Relaxed structures: SiH on ZrSSe

In the stack, the two sheets are strained by up to about 3% to share a cell.

The stack (H14S7Se7Si14Zr7), relaxed in r2SCAN+rVV10:
49
Lattice="10.0447 0 0 -5.0224 8.699 0 0 0 23.4253" pbc="T T F"
S 4.302 0.828 7.028
S 0.72 2.071 7.028
S 7.176 3.313 7.028
S 3.588 4.559 7.028
S 0 5.799 7.029
S -3.589 7.041 7.027
S 2.87 8.287 7.028
Zr 0 0 8.386
Zr 6.458 1.242 8.386
Zr 2.869 2.485 8.385
Zr -0.718 3.728 8.385
Zr 5.741 4.972 8.386
Zr 2.153 6.213 8.385
Zr -1.435 7.457 8.386
Se 2.154 0.411 9.982
Se 8.611 1.661 9.978
Se 5.02 2.898 9.968
Se 1.433 4.141 9.984
Se -2.154 5.387 9.982
Se 4.303 6.628 9.984
Se 0.722 7.87 9.978
H 8.201 0.581 12.707
H 1.744 1.829 12.705
H 5.334 3.071 12.713
H -1.123 4.311 12.705
H 2.463 5.556 12.703
H 6.051 6.798 12.703
H -0.411 8.041 12.707
Si 8.202 0.582 14.197
Si 1.745 1.83 14.195
Si 5.334 3.07 14.202
Si -1.124 4.31 14.195
Si 2.462 5.556 14.194
Si 6.05 6.798 14.194
Si -0.409 8.041 14.197
Si 0.311 0.17 14.945
Si 3.898 1.412 14.946
Si 7.486 2.655 14.946
Si 1.027 3.9 14.946
Si 4.615 5.142 14.946
Si -1.842 6.381 14.945
Si 1.744 7.627 14.946
H 0.31 0.17 16.436
H 3.897 1.413 16.436
H 7.486 2.655 16.436
H 1.028 3.899 16.436
H 4.615 5.142 16.436
H -1.843 6.383 16.436
H 1.744 7.626 16.436
